Relaxed point defects in Nb5Si3 (P63/mcm)

Each is one defect in a periodic cell, named by the atoms that it adds and removes. Nearby atoms may have rearranged, and its site needn't be the most stable one. Unless it was free, the lattice is the bulk crystal's, which may come from another functional.

One interstitial He atom (HeNb10Si6), relaxed in r2SCAN with the lattice free:
17
Lattice="0 0.0001 -5.2718 -7.5966 0 0 -3.7983 6.5788 0.0001" pbc="T T T"
Nb -5.68 0.059 -4.08
Si -2.959 0.059 -4.08
Nb -8.5 1.687 -4.08
Si -6.063 2.653 -4.08
Si -9.861 4.044 -4.08
Nb -4.702 5.01 -4.08
Nb -3.762 2.252 -2.764
Nb -7.56 4.445 -2.764
He -7.56 0.059 -1.444
Si -4.607 0.059 -1.444
Nb -1.966 0.059 -1.444
Nb -6.559 1.793 -1.444
Si -9.037 2.617 -1.444
Si -5.239 4.08 -1.444
Nb -10.357 4.903 -1.444
Nb -3.762 2.252 -0.125
Nb -7.56 4.445 -0.125
